Relaxed structures from a DFT study of Ge on P's site in free-standing monolayer phosphorene

They can include metastable forms and reference structures, such as a clean host or a free molecule. Learned potentials proposed many of the starting structures, and made any amorphous part.

A slab (GeP143, charge +2, net moment 1 μB), relaxed in r2SCAN+rVV10:
144
Lattice="19.7268 0 0 0 27.5215 0 0 0 18" pbc="T T F"
P 1.679 25.613 7.83
P 18.049 25.613 7.83
P 0 27.015 7.848
P 4.933 2.739 7.942
P 14.795 2.74 7.941
P 8.218 2.751 7.904
P 11.51 2.751 7.904
P 9.864 4.212 7.939
P 4.94 25.626 7.884
P 8.224 25.609 7.879
P 11.504 25.608 7.88
P 14.787 25.625 7.884
P 3.306 27.108 7.877
P 6.591 27.086 7.862
P 9.864 27.075 7.859
P 13.136 27.085 7.861
P 16.422 27.108 7.876
P 3.271 4.188 8.025
P 6.57 4.212 7.961
P 13.157 4.213 7.961
P 16.456 4.189 8.024
P 4.931 7.285 8.011
P 8.218 7.304 7.988
P 11.51 7.304 7.988
P 14.797 7.285 8.011
P 0.001 8.725 8.015
P 3.277 8.739 8.01
P 16.45 8.739 8.01
P 6.568 8.762 7.991
P 9.864 8.765 7.986
P 13.159 8.762 7.991
P 1.644 11.883 7.995
P 4.929 11.883 7.992
P 8.218 11.889 7.992
P 11.51 11.89 7.992
P 14.798 11.883 7.992
P 18.083 11.883 7.995
P 0 13.348 8.003
P 3.286 13.352 8.002
P 6.572 13.354 8
P 9.864 13.352 8
P 13.156 13.354 8
P 16.442 13.352 8.002
P 1.643 16.485 8.038
P 4.927 16.477 8.036
P 8.217 16.476 8.032
P 11.511 16.476 8.032
P 14.801 16.477 8.035
P 18.085 16.485 8.038
P 6.573 17.942 8.046
P 9.864 17.935 8.041
P 13.155 17.941 8.046
P 1.641 21.046 8.04
P 4.925 21.023 8.03
P 8.216 21.019 8.01
P 11.512 21.02 8.01
P 14.803 21.023 8.03
P 18.087 21.046 8.04
P 0 22.504 8.009
P 3.289 22.499 8
P 6.572 22.486 7.976
P 9.864 22.477 7.969
P 13.155 22.486 7.976
P 16.439 22.499 8
P 1.65 2.69 8.079
P 18.078 2.691 8.077
P 0.001 4.136 8.086
P 1.644 7.262 8.051
P 18.084 7.263 8.05
P 0.001 17.948 8.069
P 3.287 17.949 8.06
P 16.441 17.949 8.06
P 9.864 0.4 9.946
P 1.655 24.878 9.948
P 18.072 24.878 9.948
P 3.35 0.376 9.991
P 6.613 0.387 9.953
P 13.115 0.388 9.952
P 16.378 0.376 9.99
P 4.976 1.838 10.004
P 14.752 1.838 10.003
P 8.234 1.86 9.972
P 11.494 1.86 9.972
P 9.864 4.999 10.049
P 6.576 23.373 10.042
P 9.864 23.366 10.037
P 13.152 23.373 10.043
P 8.224 24.83 9.992
P 11.503 24.83 9.993
P 4.947 24.855 9.998
P 14.78 24.855 9.998
Ge 0 0.275 10.091
P 3.308 4.995 10.121
P 6.584 4.994 10.07
P 13.143 4.994 10.07
P 16.42 4.994 10.12
P 1.651 6.45 10.148
P 4.946 6.469 10.104
P 8.224 6.463 10.075
P 11.504 6.463 10.075
P 14.782 6.469 10.103
P 18.077 6.45 10.147
P 0 9.588 10.098
P 3.289 9.588 10.096
P 6.575 9.59 10.083
P 9.864 9.594 10.079
P 13.153 9.59 10.083
P 16.439 9.588 10.095
P 1.644 11.052 10.085
P 4.931 11.057 10.083
P 8.219 11.055 10.081
P 11.509 11.055 10.081
P 14.797 11.057 10.083
P 18.084 11.052 10.085
P 0 14.162 10.1
P 3.288 14.16 10.101
P 6.574 14.161 10.1
P 9.864 14.165 10.099
P 13.154 14.161 10.1
P 16.44 14.16 10.101
P 1.644 15.625 10.12
P 4.93 15.629 10.119
P 8.218 15.627 10.116
P 11.51 15.627 10.115
P 14.798 15.629 10.119
P 18.084 15.625 10.12
P 6.577 18.764 10.14
P 9.864 18.768 10.132
P 13.151 18.764 10.139
P 1.645 20.239 10.142
P 4.935 20.238 10.135
P 8.22 20.233 10.118
P 11.508 20.233 10.118
P 14.792 20.238 10.135
P 18.082 20.239 10.142
P 0 23.441 10.075
P 3.291 23.402 10.07
P 16.437 23.402 10.069
P 1.742 1.835 10.17
P 17.985 1.835 10.169
P 0 4.985 10.163
P 0.001 18.776 10.161
P 3.289 18.771 10.153
P 16.439 18.77 10.153

A slab (GeP143, charge +1), relaxed in r2SCAN+rVV10:
144
Lattice="19.7268 0 0 0 27.5215 0 0 0 18" pbc="T T F"
P 1.671 25.635 7.793
P 4.941 25.639 7.832
P 8.225 25.62 7.82
P 11.503 25.62 7.82
P 14.787 25.64 7.831
P 18.056 25.635 7.793
P 0 27.047 7.843
P 3.305 27.119 7.849
P 6.592 27.102 7.823
P 9.864 27.096 7.817
P 13.136 27.102 7.822
P 16.422 27.119 7.849
P 4.937 2.763 7.947
P 8.22 2.767 7.911
P 11.508 2.767 7.911
P 14.791 2.763 7.946
P 8.218 21.007 7.938
P 11.509 21.007 7.938
P 0 22.501 7.931
P 3.292 22.493 7.921
P 6.576 22.481 7.895
P 9.864 22.477 7.889
P 13.151 22.481 7.895
P 16.436 22.492 7.92
P 6.575 4.235 7.993
P 9.864 4.237 7.97
P 13.153 4.235 7.992
P 1.643 16.464 8.042
P 4.929 16.457 8.039
P 8.219 16.451 8.034
P 11.509 16.451 8.034
P 14.799 16.457 8.038
P 18.085 16.464 8.042
P 0.001 17.927 8.038
P 3.288 17.926 8.032
P 6.576 17.922 8.02
P 9.864 17.919 8.013
P 13.152 17.922 8.019
P 16.44 17.926 8.032
P 1.641 21.041 7.966
P 4.927 21.018 7.955
P 14.8 21.018 7.955
P 18.087 21.041 7.966
P 1.653 2.71 8.086
P 18.075 2.71 8.086
P 0 4.152 8.11
P 3.273 4.207 8.052
P 16.455 4.207 8.051
P 1.644 7.274 8.122
P 4.934 7.297 8.087
P 8.221 7.312 8.062
P 11.507 7.312 8.062
P 14.794 7.297 8.086
P 18.084 7.275 8.122
P 0.001 8.736 8.102
P 3.279 8.747 8.096
P 16.449 8.747 8.096
P 6.572 8.774 8.077
P 9.864 8.781 8.074
P 13.156 8.774 8.077
P 1.645 11.873 8.078
P 4.931 11.874 8.073
P 8.22 11.876 8.069
P 11.508 11.877 8.069
P 14.797 11.874 8.073
P 18.083 11.873 8.078
P 0.001 13.336 8.068
P 3.287 13.339 8.066
P 6.574 13.344 8.062
P 9.864 13.347 8.06
P 13.154 13.344 8.062
P 16.441 13.339 8.066
P 6.614 0.378 9.922
P 9.864 0.382 9.916
P 13.114 0.378 9.921
P 4.951 24.841 9.933
P 8.225 24.825 9.924
P 11.502 24.825 9.923
P 14.777 24.841 9.932
P 1.658 24.862 9.898
P 18.069 24.862 9.898
P 3.349 0.376 9.967
P 16.379 0.376 9.967
P 4.98 1.83 9.993
P 14.748 1.83 9.992
P 8.237 1.851 9.963
P 11.491 1.851 9.962
P 0 23.425 9.998
P 3.295 23.39 9.991
P 6.581 23.361 9.963
P 9.864 23.355 9.956
P 13.146 23.361 9.963
P 16.433 23.39 9.99
Ge 0 0.251 10.117
P 6.589 4.981 10.113
P 9.864 4.981 10.092
P 13.139 4.981 10.112
P 8.227 6.455 10.14
P 11.501 6.455 10.139
P 3.289 14.182 10.15
P 6.576 14.181 10.147
P 9.864 14.181 10.146
P 13.151 14.181 10.147
P 16.439 14.182 10.15
P 1.645 15.647 10.14
P 18.083 15.647 10.14
P 4.933 15.65 10.138
P 8.22 15.652 10.135
P 11.508 15.652 10.135
P 14.795 15.65 10.138
P 0 18.792 10.114
P 3.29 18.788 10.108
P 6.58 18.779 10.096
P 9.864 18.778 10.089
P 13.148 18.779 10.096
P 16.438 18.788 10.107
P 1.646 20.254 10.074
P 4.938 20.251 10.067
P 8.222 20.251 10.054
P 11.505 20.251 10.054
P 14.79 20.251 10.067
P 18.082 20.254 10.074
P 1.738 1.827 10.157
P 17.989 1.827 10.157
P 0 4.97 10.199
P 3.31 4.983 10.159
P 16.417 4.983 10.158
P 1.651 6.435 10.207
P 18.077 6.435 10.207
P 4.949 6.455 10.167
P 14.779 6.455 10.166
P 0.001 9.59 10.186
P 3.29 9.591 10.183
P 6.578 9.592 10.171
P 9.864 9.594 10.169
P 13.15 9.592 10.171
P 16.437 9.591 10.183
P 1.645 11.054 10.172
P 4.933 11.06 10.168
P 8.22 11.065 10.164
P 11.508 11.065 10.164
P 14.795 11.06 10.168
P 18.083 11.054 10.172
P 0.001 14.183 10.15

A slab (GeP143, net moment 1 μB), relaxed in r2SCAN+rVV10:
144
Lattice="19.7268 0 0 0 27.5215 0 0 0 18" pbc="T T F"
P 4.93 21.038 7.844
P 8.218 21.034 7.834
P 11.509 21.034 7.834
P 14.798 21.038 7.843
P 3.293 22.515 7.848
P 6.576 22.508 7.83
P 9.864 22.504 7.825
P 13.152 22.507 7.829
P 16.434 22.516 7.847
P 1.666 25.644 7.825
P 8.221 25.631 7.83
P 11.506 25.631 7.829
P 18.062 25.644 7.824
P 6.586 27.109 7.849
P 9.864 27.102 7.838
P 13.142 27.108 7.848
P 4.937 2.739 7.937
P 8.221 2.746 7.902
P 11.507 2.746 7.902
P 14.791 2.739 7.936
P 6.574 4.212 7.95
P 9.864 4.215 7.931
P 13.154 4.212 7.949
P 1.644 11.864 7.944
P 4.931 11.865 7.939
P 8.22 11.869 7.935
P 11.508 11.869 7.936
P 14.797 11.865 7.939
P 18.084 11.864 7.944
P 0 13.33 7.923
P 3.286 13.333 7.921
P 6.574 13.337 7.918
P 9.864 13.339 7.916
P 13.154 13.337 7.918
P 16.442 13.333 7.922
P 8.219 16.45 7.876
P 11.509 16.45 7.875
P 1.643 16.459 7.88
P 4.93 16.454 7.879
P 14.798 16.454 7.878
P 18.085 16.458 7.88
P 0.001 17.926 7.874
P 3.288 17.926 7.869
P 6.576 17.922 7.862
P 9.864 17.92 7.858
P 13.152 17.922 7.862
P 16.44 17.925 7.869
P 1.641 21.059 7.851
P 18.086 21.059 7.85
P 0.001 22.526 7.856
P 4.931 25.652 7.853
P 14.797 25.652 7.852
P 0.001 27.062 7.903
P 3.296 27.131 7.892
P 16.432 27.131 7.891
P 3.277 4.193 7.995
P 16.451 4.193 7.995
P 1.643 7.271 8.015
P 4.934 7.292 7.985
P 8.22 7.304 7.967
P 11.508 7.305 7.967
P 14.793 7.292 7.985
P 18.085 7.271 8.015
P 0 8.737 7.99
P 3.28 8.746 7.985
P 16.448 8.746 7.985
P 6.573 8.769 7.968
P 9.864 8.773 7.965
P 13.155 8.77 7.969
P 1.656 2.694 8.075
P 18.072 2.693 8.075
P 0 4.137 8.055
P 6.611 0.39 9.945
P 9.864 0.393 9.934
P 13.117 0.39 9.944
P 6.578 18.758 9.945
P 9.864 18.758 9.941
P 13.15 18.758 9.945
P 1.645 20.233 9.942
P 4.936 20.229 9.939
P 8.221 20.228 9.931
P 11.507 20.228 9.931
P 14.792 20.23 9.938
P 18.083 20.233 9.942
P 3.296 23.34 9.939
P 6.581 23.331 9.919
P 9.864 23.328 9.913
P 13.147 23.331 9.918
P 16.432 23.34 9.939
P 0 23.371 9.947
P 1.659 24.817 9.91
P 4.944 24.806 9.934
P 8.224 24.799 9.917
P 11.504 24.799 9.916
P 14.784 24.806 9.933
P 18.069 24.816 9.909
P 3.341 0.398 10.006
P 16.387 0.398 10.006
P 4.979 1.85 9.998
P 14.749 1.85 9.997
P 8.236 1.863 9.966
P 11.492 1.864 9.965
P 9.864 5.004 10.035
P 1.644 11.065 10.044
P 4.932 11.071 10.039
P 8.22 11.075 10.036
P 11.508 11.075 10.037
P 14.796 11.071 10.04
P 18.084 11.065 10.044
P 0.001 14.187 10
P 3.288 14.186 9.999
P 6.576 14.185 9.996
P 9.864 14.185 9.996
P 13.152 14.185 9.997
P 16.44 14.186 9.999
P 1.644 15.653 9.979
P 4.932 15.655 9.979
P 8.22 15.655 9.976
P 11.508 15.655 9.976
P 14.796 15.655 9.979
P 18.083 15.653 9.98
P 0 18.769 9.956
P 3.288 18.766 9.952
P 16.44 18.766 9.951
P 0.001 4.992 10.128
P 3.308 5.003 10.088
P 6.585 5.004 10.053
P 13.142 5.004 10.052
P 16.42 5.003 10.087
P 1.65 6.46 10.11
P 4.945 6.479 10.075
P 8.225 6.477 10.054
P 11.503 6.477 10.054
P 14.782 6.479 10.075
P 18.077 6.46 10.11
P 0.001 9.598 10.067
P 3.29 9.599 10.064
P 6.578 9.603 10.053
P 9.864 9.605 10.051
P 13.15 9.603 10.054
P 16.438 9.599 10.064
Ge 0.001 0.283 10.176
P 1.737 1.871 10.156
P 17.99 1.871 10.157

A slab (GeP143, net moment 1 μB), relaxed in HSE06:
144
Lattice="19.7035 0 0 0 27.4992 0 0 0 18" pbc="T T F"
P 1.683 25.574 7.836
P 18.021 25.574 7.836
P 0 26.978 7.828
P 4.929 2.734 7.932
P 8.21 2.744 7.895
P 11.493 2.744 7.895
P 14.775 2.733 7.932
P 6.564 4.209 7.947
P 9.852 4.214 7.926
P 13.14 4.209 7.947
P 4.93 25.608 7.893
P 8.214 25.585 7.879
P 11.49 25.585 7.879
P 14.774 25.609 7.893
P 3.294 27.088 7.891
P 6.583 27.066 7.865
P 9.852 27.058 7.856
P 13.121 27.065 7.864
P 16.41 27.088 7.891
P 3.273 4.19 8
P 16.431 4.19 7.999
P 4.926 7.305 8.02
P 8.209 7.316 8.001
P 11.495 7.316 8.001
P 14.778 7.306 8.02
P 18.064 7.285 8.05
P 3.275 8.762 8.05
P 6.564 8.781 8.032
P 9.852 8.784 8.028
P 13.14 8.781 8.032
P 16.429 8.762 8.05
P 1.64 21.016 8.03
P 4.921 21.001 8.022
P 8.207 20.995 8.007
P 11.496 20.995 8.007
P 14.782 21.002 8.022
P 18.064 21.017 8.03
P 0 22.483 7.997
P 3.286 22.476 7.994
P 6.567 22.466 7.969
P 9.852 22.461 7.963
P 13.137 22.466 7.969
P 16.418 22.476 7.994
P 1.654 2.69 8.078
P 18.05 2.69 8.077
P 0 4.139 8.066
P 1.64 7.285 8.05
P 0 8.755 8.056
P 1.641 11.876 8.082
P 4.924 11.879 8.077
P 8.209 11.882 8.072
P 11.494 11.882 8.072
P 14.78 11.879 8.077
P 18.062 11.876 8.082
P 0 13.344 8.093
P 3.281 13.345 8.091
P 6.565 13.348 8.086
P 13.138 13.348 8.086
P 16.422 13.345 8.091
P 9.852 13.35 8.084
P 1.641 16.447 8.09
P 4.923 16.445 8.087
P 8.209 16.442 8.083
P 11.495 16.442 8.084
P 14.781 16.445 8.088
P 18.063 16.447 8.09
P 0 17.915 8.084
P 3.282 17.914 8.08
P 6.566 17.91 8.073
P 9.852 17.909 8.069
P 13.137 17.91 8.073
P 16.421 17.914 8.08
P 6.608 0.391 9.939
P 9.852 0.399 9.929
P 13.096 0.391 9.938
P 8.226 1.868 9.949
P 11.478 1.868 9.949
P 1.651 24.844 9.94
P 18.053 24.845 9.94
Ge 0 0.337 10.024
P 3.348 0.38 9.991
P 16.356 0.38 9.991
P 4.973 1.844 9.981
P 14.73 1.844 9.981
P 6.576 4.984 10.043
P 9.852 4.984 10.024
P 13.127 4.984 10.042
P 6.571 23.347 10.02
P 9.852 23.339 10.015
P 13.133 23.347 10.02
P 0 23.393 10.043
P 3.288 23.366 10.046
P 16.416 23.366 10.046
P 4.939 24.825 9.988
P 8.215 24.81 9.976
P 11.489 24.81 9.976
P 14.765 24.825 9.988
P 0 4.981 10.128
P 3.302 4.988 10.083
P 16.401 4.987 10.082
P 1.65 6.447 10.12
P 18.054 6.447 10.12
P 4.94 6.459 10.085
P 8.215 6.454 10.062
P 11.489 6.454 10.062
P 14.763 6.459 10.085
P 0 9.565 10.139
P 3.285 9.566 10.135
P 6.569 9.568 10.123
P 9.852 9.569 10.119
P 13.134 9.568 10.123
P 16.419 9.566 10.135
P 4.926 11.036 10.145
P 8.21 11.039 10.14
P 11.493 11.039 10.14
P 14.777 11.036 10.145
P 3.284 18.763 10.147
P 6.57 18.758 10.14
P 9.852 18.759 10.135
P 13.134 18.758 10.14
P 16.42 18.763 10.147
P 1.642 20.232 10.121
P 4.929 20.229 10.117
P 8.21 20.229 10.106
P 11.493 20.229 10.106
P 14.775 20.23 10.118
P 18.062 20.232 10.121
P 1.76 1.872 10.157
P 17.944 1.872 10.156
P 1.642 11.034 10.152
P 18.061 11.034 10.152
P 0 14.161 10.172
P 3.284 14.161 10.17
P 6.568 14.161 10.167
P 9.852 14.161 10.165
P 13.136 14.161 10.167
P 16.42 14.161 10.171
P 1.642 15.631 10.17
P 4.926 15.631 10.168
P 8.21 15.631 10.165
P 11.494 15.631 10.165
P 14.778 15.631 10.168
P 18.062 15.631 10.17
P 0 18.763 10.151

A slab (GeP143, charge -1), relaxed in r2SCAN+rVV10:
144
Lattice="19.7268 0 0 0 27.5215 0 0 0 18" pbc="T T F"
P 4.927 16.449 7.743
P 8.218 16.445 7.738
P 11.51 16.445 7.738
P 14.801 16.449 7.743
P 1.641 16.453 7.747
P 18.085 16.452 7.748
P 0 17.926 7.726
P 3.285 17.923 7.725
P 6.574 17.917 7.722
P 9.864 17.914 7.718
P 13.154 17.916 7.721
P 16.442 17.923 7.725
P 4.928 21.043 7.719
P 8.217 21.04 7.712
P 11.51 21.04 7.711
P 14.8 21.044 7.719
P 1.641 21.062 7.732
P 18.086 21.061 7.731
P 0 22.537 7.737
P 3.293 22.524 7.737
P 6.574 22.512 7.722
P 9.863 22.507 7.715
P 13.154 22.511 7.719
P 16.435 22.525 7.736
P 8.22 2.749 7.842
P 11.509 2.748 7.845
P 1.642 11.854 7.844
P 4.928 11.858 7.838
P 8.218 11.864 7.833
P 11.51 11.863 7.833
P 14.8 11.859 7.838
P 18.085 11.854 7.844
P 0 13.325 7.812
P 3.283 13.326 7.809
P 6.571 13.329 7.804
P 9.864 13.331 7.8
P 13.157 13.329 7.804
P 16.445 13.326 7.81
P 8.216 25.64 7.759
P 11.511 25.641 7.757
P 1.641 25.659 7.819
P 4.914 25.664 7.809
P 14.814 25.665 7.805
P 18.089 25.661 7.819
P 6.575 27.112 7.8
P 9.863 27.107 7.775
P 13.151 27.114 7.798
P 4.935 2.741 7.878
P 14.793 2.742 7.878
P 3.278 4.197 7.915
P 6.572 4.212 7.883
P 9.864 4.214 7.866
P 13.156 4.212 7.884
P 16.451 4.198 7.918
P 1.641 7.274 7.925
P 4.934 7.298 7.9
P 8.219 7.311 7.885
P 11.509 7.311 7.886
P 14.794 7.298 7.9
P 18.087 7.273 7.925
P 0 8.745 7.913
P 3.278 8.751 7.903
P 6.572 8.775 7.883
P 9.864 8.778 7.879
P 13.157 8.775 7.883
P 16.45 8.751 7.903
P 3.277 27.134 7.878
P 16.451 27.138 7.877
P 1.658 2.691 8.018
P 18.069 2.69 8.016
P 0.001 4.139 7.987
P 0.003 27.115 7.954
P 4.93 15.664 9.846
P 8.219 15.662 9.841
P 11.508 15.663 9.841
P 14.797 15.664 9.847
P 6.576 18.75 9.806
P 9.864 18.749 9.802
P 0 18.76 9.812
P 3.286 18.758 9.81
P 13.151 18.75 9.805
P 16.441 18.759 9.81
P 1.644 20.229 9.82
P 4.935 20.22 9.808
P 8.221 20.216 9.8
P 11.507 20.217 9.8
P 14.792 20.221 9.807
P 18.084 20.23 9.819
P -0.001 23.324 9.845
P 3.299 23.302 9.843
P 6.581 23.311 9.819
P 9.864 23.313 9.809
P 13.147 23.313 9.816
P 16.43 23.304 9.841
P 8.223 24.779 9.832
P 11.506 24.78 9.83
P 6.604 0.398 9.891
P 9.863 0.394 9.869
P 13.123 0.396 9.889
P 4.975 1.862 9.942
P 8.236 1.866 9.905
P 11.492 1.864 9.907
P 14.752 1.861 9.943
P 4.93 11.079 9.943
P 8.22 11.087 9.939
P 11.508 11.086 9.939
P 14.798 11.08 9.943
P 0.001 14.196 9.881
P 3.286 14.196 9.879
P 6.574 14.196 9.874
P 9.864 14.195 9.871
P 13.153 14.195 9.874
P 16.442 14.196 9.879
P 1.643 15.666 9.851
P 18.084 15.666 9.852
P 1.66 24.776 9.882
P 4.939 24.777 9.87
P 14.789 24.778 9.866
P 18.067 24.779 9.882
P 3.324 0.427 9.983
P 16.404 0.425 9.98
P 3.307 5.006 10.006
P 6.584 5.018 9.978
P 9.864 5.018 9.962
P 13.144 5.018 9.979
P 16.421 5.006 10.009
P 1.65 6.467 10.022
P 4.94 6.488 9.99
P 8.224 6.489 9.973
P 11.504 6.49 9.974
P 14.789 6.487 9.991
P 18.077 6.467 10.023
P 0.001 9.604 9.987
P 3.288 9.606 9.979
P 6.578 9.614 9.964
P 9.864 9.617 9.96
P 13.15 9.614 9.964
P 16.439 9.606 9.98
P 1.644 11.076 9.951
P 18.084 11.076 9.952
P 1.717 1.9 10.097
P 18.012 1.899 10.095
P 0 4.998 10.057
Ge 0.002 0.25 10.289

A slab (GeP143, charge -1), relaxed in HSE06:
144
Lattice="19.7035 0 0 0 27.4992 0 0 0 18" pbc="T T F"
P 8.21 2.724 7.743
P 11.493 2.724 7.741
P 9.851 4.191 7.739
P 8.209 7.308 7.738
P 11.494 7.308 7.736
P 6.563 8.773 7.747
P 9.852 8.776 7.742
P 13.141 8.773 7.744
P 8.209 11.878 7.75
P 11.495 11.878 7.748
P 4.926 2.716 7.779
P 14.778 2.717 7.776
P 3.272 4.175 7.796
P 6.563 4.186 7.759
P 13.141 4.186 7.756
P 16.431 4.177 7.792
P 1.639 7.268 7.782
P 4.927 7.294 7.756
P 14.776 7.294 7.752
P 18.066 7.268 7.78
P 0.001 8.741 7.774
P 3.273 8.748 7.766
P 16.431 8.748 7.763
P 1.641 11.868 7.763
P 4.922 11.873 7.756
P 14.782 11.873 7.753
P 18.064 11.868 7.761
P 0.001 13.339 7.767
P 3.28 13.34 7.764
P 6.563 13.344 7.758
P 9.852 13.347 7.754
P 13.14 13.344 7.756
P 16.425 13.34 7.762
P 8.208 16.449 7.769
P 11.495 16.449 7.768
P 1.64 16.456 7.778
P 4.922 16.453 7.774
P 14.782 16.453 7.772
P 18.064 16.456 7.777
P 0.001 17.926 7.783
P 3.282 17.924 7.782
P 6.567 17.919 7.777
P 9.852 17.916 7.773
P 13.137 17.919 7.775
P 16.423 17.924 7.78
P 1.64 21.036 7.804
P 4.923 21.02 7.794
P 8.208 21.017 7.788
P 11.496 21.017 7.786
P 14.781 21.02 7.791
P 18.065 21.036 7.802
P 0.001 22.508 7.8
P 3.288 22.497 7.803
P 6.566 22.487 7.788
P 9.852 22.482 7.782
P 13.137 22.486 7.785
P 16.416 22.496 7.8
P 1.637 25.617 7.827
P 4.906 25.617 7.82
P 8.206 25.591 7.774
P 11.498 25.591 7.772
P 14.797 25.617 7.817
P 18.068 25.616 7.823
P 6.567 27.062 7.776
P 9.852 27.056 7.753
P 13.137 27.062 7.773
P 1.658 2.668 7.922
P 18.046 2.671 7.918
P 0.002 4.116 7.863
P 0.001 27.073 7.942
P 3.273 27.091 7.854
P 16.432 27.09 7.851
P 6.598 0.421 9.834
P 9.852 0.417 9.814
P 13.106 0.421 9.831
P 8.226 1.887 9.813
P 11.478 1.887 9.811
P 14.733 1.884 9.849
P 6.576 5.018 9.831
P 9.852 5.019 9.813
P 13.128 5.018 9.828
P 4.936 6.487 9.835
P 8.214 6.487 9.814
P 11.491 6.487 9.813
P 14.768 6.487 9.832
P 0 9.575 9.846
P 3.285 9.577 9.84
P 6.57 9.585 9.827
P 9.852 9.588 9.822
P 13.134 9.585 9.824
P 16.419 9.577 9.837
P 1.641 11.044 9.839
P 4.924 11.049 9.831
P 14.78 11.049 9.828
P 18.062 11.044 9.838
P 8.21 11.056 9.825
P 11.494 11.056 9.824
P 0 14.155 9.846
P 3.283 14.155 9.844
P 6.567 14.155 9.839
P 9.852 14.154 9.836
P 13.138 14.155 9.837
P 16.421 14.155 9.842
P 4.925 15.624 9.847
P 8.21 15.622 9.843
P 11.495 15.622 9.842
P 14.779 15.624 9.845
P 3.321 0.451 9.926
P 16.384 0.451 9.922
P 4.971 1.885 9.852
P 0 4.998 9.91
P 3.303 5.009 9.864
P 16.401 5.009 9.861
P 1.647 6.466 9.868
P 18.056 6.466 9.866
P 1.641 15.625 9.851
P 18.062 15.625 9.85
P 0 18.736 9.866
P 3.282 18.734 9.864
P 6.568 18.726 9.859
P 9.852 18.725 9.854
P 13.136 18.726 9.857
P 16.421 18.734 9.862
P 1.642 20.205 9.879
P 4.929 20.198 9.87
P 8.211 20.194 9.863
P 11.494 20.194 9.862
P 14.775 20.198 9.867
P 18.062 20.205 9.877
P 0 23.322 9.883
P 3.294 23.299 9.887
P 6.574 23.309 9.864
P 9.853 23.31 9.855
P 13.131 23.309 9.862
P 16.41 23.299 9.884
P 1.658 24.776 9.894
P 4.932 24.774 9.889
P 8.213 24.779 9.853
P 11.492 24.779 9.852
P 14.773 24.774 9.886
P 18.046 24.776 9.891
P 1.719 1.93 10.011
P 17.983 1.932 10.006
Ge 19.701 0.286 10.264

A slab (GeP143, charge -2, net moment 1 μB), relaxed in r2SCAN+rVV10:
144
Lattice="19.7268 0 0 0 27.5215 0 0 0 18" pbc="T T F"
P 9.864 4.198 7.749
P 8.22 7.316 7.746
P 11.507 7.316 7.747
P 9.864 8.785 7.742
P 4.93 11.882 7.749
P 8.22 11.887 7.737
P 11.508 11.887 7.738
P 6.573 13.352 7.74
P 9.864 13.355 7.734
P 13.155 13.352 7.742
P 4.929 16.464 7.75
P 8.219 16.459 7.738
P 11.509 16.459 7.74
P 6.576 17.929 7.747
P 9.864 17.927 7.741
P 13.151 17.929 7.75
P 4.935 2.725 7.793
P 8.221 2.73 7.752
P 11.507 2.731 7.754
P 14.792 2.725 7.796
P 3.279 4.184 7.814
P 6.574 4.195 7.769
P 13.153 4.195 7.772
P 16.448 4.184 7.817
P 1.641 7.279 7.803
P 4.935 7.303 7.769
P 14.792 7.303 7.772
P 18.086 7.279 7.804
P 0 8.75 7.793
P 3.279 8.756 7.778
P 6.573 8.781 7.75
P 13.155 8.78 7.752
P 16.448 8.756 7.779
P 1.643 11.878 7.764
P 14.798 11.882 7.751
P 18.084 11.878 7.765
P 0 13.347 7.763
P 3.285 13.349 7.755
P 16.443 13.349 7.757
P 1.643 16.466 7.762
P 14.798 16.464 7.753
P 18.084 16.466 7.763
P 0 17.936 7.766
P 3.287 17.934 7.759
P 16.44 17.934 7.762
P 4.931 21.039 7.768
P 8.219 21.037 7.756
P 11.509 21.037 7.758
P 14.796 21.039 7.772
P 1.641 21.056 7.788
P 18.085 21.056 7.789
P 0 22.529 7.793
P 3.293 22.516 7.788
P 6.576 22.506 7.766
P 9.864 22.502 7.759
P 13.151 22.506 7.769
P 16.434 22.516 7.791
P 1.64 25.641 7.832
P 4.916 25.642 7.815
P 8.217 25.618 7.764
P 11.511 25.618 7.766
P 14.811 25.642 7.819
P 18.087 25.641 7.834
P 6.577 27.09 7.777
P 9.864 27.084 7.752
P 13.151 27.09 7.78
P 1.659 2.681 7.94
P 18.067 2.681 7.942
P 0 4.127 7.889
P 0 27.097 7.945
P 3.279 27.113 7.86
P 16.448 27.114 7.862
P 9.863 0.416 9.839
P 8.237 1.887 9.842
P 11.489 1.887 9.843
P 9.863 5.028 9.846
P 8.226 6.497 9.846
P 11.5 6.497 9.848
P 6.582 9.603 9.847
P 9.863 9.606 9.843
P 13.145 9.603 9.849
P 4.935 11.066 9.849
P 8.222 11.074 9.841
P 11.505 11.074 9.841
P 6.578 14.171 9.841
P 9.863 14.17 9.837
P 13.149 14.171 9.843
P 4.935 15.64 9.847
P 8.222 15.638 9.839
P 11.505 15.638 9.841
P 14.792 15.639 9.849
P 6.58 18.739 9.85
P 9.863 18.738 9.846
P 6.609 0.419 9.857
P 13.118 0.419 9.86
P 3.327 0.451 9.949
P 4.981 1.884 9.88
P 14.747 1.884 9.883
P 3.311 5.02 9.898
P 6.588 5.028 9.862
P 13.139 5.028 9.865
P 16.416 5.02 9.901
P 1.653 6.477 9.906
P 4.947 6.497 9.869
P 14.781 6.497 9.871
P 18.075 6.477 9.907
P 0.001 9.594 9.878
P 3.293 9.596 9.866
P 16.435 9.596 9.868
P 1.646 11.062 9.863
P 14.792 11.066 9.851
P 18.081 11.062 9.863
P 0.001 14.172 9.857
P 3.291 14.172 9.851
P 16.437 14.172 9.853
P 1.646 15.64 9.856
P 18.082 15.64 9.858
P 0.001 18.75 9.865
P 3.291 18.748 9.859
P 13.147 18.74 9.853
P 16.437 18.748 9.862
P 1.646 20.217 9.877
P 4.94 20.21 9.861
P 8.223 20.208 9.853
P 11.504 20.208 9.855
P 14.788 20.21 9.864
P 18.082 20.218 9.879
P 0.001 23.336 9.897
P 3.302 23.313 9.891
P 6.586 23.322 9.867
P 9.863 23.324 9.859
P 13.141 23.322 9.869
P 16.426 23.313 9.894
P 1.663 24.789 9.911
P 4.943 24.788 9.897
P 8.224 24.793 9.861
P 11.502 24.793 9.862
P 14.784 24.787 9.9
P 18.065 24.789 9.912
P 16.4 0.452 9.952
P 1.719 1.924 10.035
P 18.009 1.924 10.036
P 0.001 5.009 9.951
Ge 0.001 0.286 10.266
